Relaxed surfaces of ZrTi5O12 (Cm)

Miller indices refer to the conventional cell with roughly a = 10.4 Å, b = 3.8 Å, c = 11.4 Å, beta = 111.4°. A slab's termination, or an adsorbate's site, needn't be the most stable one. Unless it was free, the lattice is the bulk crystal's, which may come from another functional.

A (010) slab with H2O added as an adsorbate (2 H, 49 O, 20 Ti and 4 Zr atoms), relaxed in r2SCAN with the first 18 atoms held:
75
Lattice="10.4952 0 0 4.0959 10.67 0 0 0 20.7362" pbc="T T F"
O 12.142 5.411 5.951
O 13.53 9.148 6.013
O 10.766 1.927 6.134
O 8.692 6.822 6.136
O 3.022 2.884 6.208
O 4.67 6.357 6.168
Zr 2.823 7.102 6.232
O 11.324 7.882 6.218
O 5.751 10.044 6.239
O 8.558 0.771 6.301
O 7.18 3.306 6.28
O 9.937 4.259 6.266
O 9.941 10.473 6.256
Ti 10.464 0.055 6.499
Ti 11.819 3.528 6.458
Ti 10.307 6.184 6.481
Ti 11.599 9.803 6.54
Ti 8.858 2.675 6.57
Ti 3.602 2.673 7.923
Ti 5.066 6.183 7.91
Ti 6.338 9.797 7.94
Ti 5.215 0.051 7.969
O 3.338 0.76 7.995
O 5.48 1.946 8.035
Ti 6.564 3.532 7.991
O 4.705 4.262 8.007
O 6.868 5.433 8.042
Zr 8.046 7.11 8.041
O 6.051 7.88 8.027
O 8.224 9.147 8.018
O 3.178 6.938 8.145
O 1.66 3.44 8.213
O 10.048 6.315 8.245
O 8.505 2.809 8.315
O 11.26 9.926 8.284
O 4.392 10.562 8.255
O 3.253 2.803 9.924
O 6.903 3.432 10.02
O 4.794 6.314 9.987
O 6.011 9.921 9.951
O 9.644 10.576 9.981
O 8.431 6.905 10.122
O 8.586 0.765 10.246
O 10.728 1.947 10.199
Ti 11.81 3.542 10.239
O 9.953 4.261 10.242
O 12.115 5.434 10.186
Zr 2.783 7.115 10.216
O 11.297 7.889 10.204
O 13.469 9.153 10.233
Ti 10.466 0.052 10.267
Ti 8.85 2.674 10.314
Ti 10.294 6.191 10.328
Ti 11.585 9.801 10.292
Ti 5.217 0.057 11.733
Ti 3.601 2.673 11.666
Ti 5.062 6.181 11.749
Ti 6.358 9.799 11.692
Ti 6.56 3.522 11.769
O 3.307 0.771 11.94
O 8.263 2.891 12.033
O 1.927 3.311 11.959
O 4.68 4.257 11.968
O 6.087 7.872 12.028
O 10.996 10.042 12
O 4.699 10.469 11.982
O 5.512 1.927 12.115
O 9.971 6.374 12.075
O 3.446 6.82 12.101
Zr 8.073 7.101 12.088
O 8.285 9.151 12.204
O 6.879 5.394 12.297
H 9.501 6.421 14.23
O 8.576 6.69 14.354
H 8.117 5.903 14.669

A (010) slab with NH3 added as an adsorbate (3 H, 1 N, 48 O, 20 Ti and 4 Zr atoms), relaxed in r2SCAN with the first 18 atoms held:
76
Lattice="10.4952 0 0 4.0959 10.67 0 0 0 20.7362" pbc="T T F"
O 12.142 5.411 5.951
O 13.53 9.148 6.013
O 10.766 1.927 6.134
O 8.692 6.822 6.136
O 3.022 2.884 6.208
O 4.67 6.357 6.168
Zr 2.823 7.102 6.232
O 11.324 7.882 6.218
O 5.751 10.044 6.239
O 8.558 0.771 6.301
O 7.18 3.306 6.28
O 9.937 4.259 6.266
O 9.941 10.473 6.256
Ti 10.464 0.055 6.499
Ti 11.819 3.528 6.458
Ti 10.307 6.184 6.481
Ti 11.599 9.803 6.54
Ti 8.858 2.675 6.57
Ti 3.605 2.674 7.923
Ti 5.069 6.182 7.909
Ti 6.343 9.799 7.938
Ti 5.218 0.05 7.972
O 3.342 0.758 7.989
O 5.481 1.946 8.033
Ti 6.568 3.53 7.995
O 4.711 4.262 8.002
O 6.066 7.874 8.03
O 8.231 9.142 8.028
O 6.877 5.434 8.058
O 3.174 6.936 8.143
Zr 8.046 7.11 8.098
O 1.657 3.447 8.211
O 8.51 2.812 8.313
O 10.074 6.299 8.259
O 11.262 9.913 8.283
O 4.39 10.562 8.253
O 3.247 2.806 9.919
O 6.01 9.925 9.935
O 6.904 3.418 10.019
O 4.791 6.317 9.97
O 9.656 10.587 9.975
O 8.583 0.764 10.24
O 10.725 1.953 10.206
Ti 11.814 3.548 10.24
O 9.948 4.28 10.237
O 12.108 5.436 10.191
Ti 10.248 6.207 10.204
O 8.514 6.903 10.172
Zr 2.781 7.108 10.22
O 11.281 7.874 10.221
O 13.461 9.149 10.233
Ti 10.468 0.051 10.268
Ti 8.849 2.672 10.318
Ti 11.584 9.807 10.298
Ti 5.213 0.063 11.73
Ti 3.605 2.677 11.664
Ti 5.085 6.187 11.729
Ti 6.372 9.783 11.673
Ti 6.563 3.524 11.773
O 3.305 0.778 11.918
O 4.685 4.259 11.946
O 8.271 2.887 12.029
O 1.93 3.33 11.96
O 6.092 7.872 11.994
O 10.997 10.043 11.999
O 4.708 10.458 11.971
O 5.508 1.931 12.123
O 3.455 6.807 12.093
O 10.005 6.314 12.163
O 8.29 9.168 12.188
O 6.885 5.387 12.267
Zr 8.035 7.119 12.412
H 10.601 5.957 12.826
N 8.14 7.097 14.457
H 7.882 6.313 15.043
H 8.557 7.806 15.047

A (010) slab with NH3 added as an adsorbate (3 H, 1 N, 48 O, 20 Ti and 4 Zr atoms), relaxed in r2SCAN with the first 18 atoms held:
76
Lattice="10.4952 0 0 4.0959 10.67 0 0 0 20.7362" pbc="T T F"
O 12.142 5.411 5.951
O 13.53 9.148 6.013
O 10.766 1.927 6.134
O 8.692 6.822 6.136
O 3.022 2.884 6.208
O 4.67 6.357 6.168
Zr 2.823 7.102 6.232
O 11.324 7.882 6.218
O 5.751 10.044 6.239
O 8.558 0.771 6.301
O 7.18 3.306 6.28
O 9.937 4.259 6.266
O 9.941 10.473 6.256
Ti 10.464 0.055 6.499
Ti 11.819 3.528 6.458
Ti 10.307 6.184 6.481
Ti 11.599 9.803 6.54
Ti 8.858 2.675 6.57
Ti 3.603 2.674 7.923
Ti 5.067 6.184 7.91
Ti 6.339 9.796 7.94
Ti 5.214 0.052 7.968
O 3.337 0.762 7.997
O 5.48 1.947 8.035
Ti 6.564 3.533 7.991
O 4.706 4.263 8.006
O 6.868 5.434 8.045
Zr 8.048 7.11 8.042
O 6.051 7.881 8.027
O 8.222 9.149 8.012
O 3.178 6.938 8.146
O 1.659 3.438 8.213
O 10.051 6.312 8.243
O 8.503 2.806 8.315
O 11.26 9.923 8.286
O 4.39 10.561 8.256
O 3.255 2.809 9.924
O 6.011 9.92 9.95
O 6.903 3.434 10.022
O 4.794 6.318 9.989
O 9.642 10.575 9.979
O 8.442 6.927 10.114
O 8.584 0.762 10.248
O 10.727 1.944 10.2
Ti 11.808 3.544 10.237
O 9.95 4.258 10.235
O 12.112 5.433 10.188
Zr 2.778 7.111 10.218
O 11.293 7.888 10.219
O 13.465 9.15 10.235
Ti 10.462 0.052 10.265
Ti 8.85 2.673 10.313
Ti 10.281 6.191 10.335
Ti 11.582 9.798 10.296
Ti 5.213 0.064 11.729
Ti 3.601 2.68 11.665
Ti 5.063 6.185 11.75
Ti 6.357 9.801 11.689
Ti 6.564 3.526 11.772
O 3.304 0.776 11.941
O 8.263 2.887 12.034
O 1.927 3.313 11.959
O 4.682 4.262 11.974
O 6.083 7.878 12.042
O 10.989 10.042 12.005
O 4.699 10.468 11.983
O 5.512 1.93 12.12
O 9.947 6.345 12.078
O 3.447 6.821 12.104
Zr 8.072 7.102 12.099
O 8.282 9.163 12.218
O 6.885 5.399 12.293
N 8.567 6.991 14.455
H 9.444 7.489 14.569
H 8.758 6.018 14.672
H 7.911 7.344 15.142

A (010) slab (48 O, 20 Ti and 4 Zr atoms), relaxed in r2SCAN with the first 18 atoms held:
72
Lattice="10.4952 0 0 4.0959 10.67 0 0 0 20.7362" pbc="T T F"
O 12.142 5.411 5.951
O 13.53 9.148 6.013
O 10.766 1.927 6.134
O 8.692 6.822 6.136
O 3.022 2.884 6.208
O 4.67 6.357 6.168
Zr 2.823 7.102 6.232
O 11.324 7.882 6.218
O 5.751 10.044 6.239
O 8.558 0.771 6.301
O 7.18 3.306 6.28
O 9.937 4.259 6.266
O 9.941 10.473 6.256
Ti 10.464 0.055 6.499
Ti 11.819 3.528 6.458
Ti 10.307 6.184 6.481
Ti 11.599 9.803 6.54
Ti 8.858 2.675 6.57
Ti 3.601 2.674 7.924
Ti 5.06 6.18 7.913
Ti 6.335 9.803 7.943
Ti 5.216 0.051 7.971
O 3.336 0.764 7.999
O 5.482 1.945 8.04
Ti 6.566 3.532 7.994
O 4.705 4.261 8.007
O 6.865 5.434 8.041
Zr 8.033 7.117 8.017
O 6.045 7.883 8.025
O 8.219 9.151 8.009
O 3.174 6.933 8.146
O 1.661 3.442 8.213
O 10.04 6.315 8.247
O 8.502 2.808 8.314
O 11.257 9.924 8.284
O 4.391 10.564 8.255
O 3.255 2.808 9.926
O 6.908 3.441 10.027
O 4.793 6.315 9.993
O 6.009 9.922 9.955
O 9.639 10.563 9.984
O 8.422 6.933 10.093
O 8.584 0.764 10.241
O 10.729 1.946 10.199
Ti 11.814 3.531 10.245
O 9.953 4.261 10.232
O 12.113 5.434 10.199
Zr 2.786 7.117 10.223
O 11.293 7.883 10.214
O 13.467 9.151 10.231
Ti 10.464 0.051 10.268
Ti 8.849 2.674 10.315
Ti 10.309 6.18 10.326
Ti 11.583 9.803 10.296
Ti 5.217 0.055 11.74
Ti 3.61 2.675 11.669
Ti 6.351 9.803 11.7
Ti 6.572 3.527 11.781
Ti 5.06 6.183 11.759
O 3.311 0.77 11.937
O 8.27 2.884 12.03
O 1.931 3.305 11.959
O 4.689 4.259 11.974
Zr 8.07 7.102 12.007
O 6.076 7.881 12.023
O 10.999 10.044 12
O 4.694 10.473 11.984
O 5.518 1.926 12.107
O 9.918 6.358 12.071
O 3.445 6.823 12.104
O 8.283 9.148 12.227
O 6.894 5.41 12.288
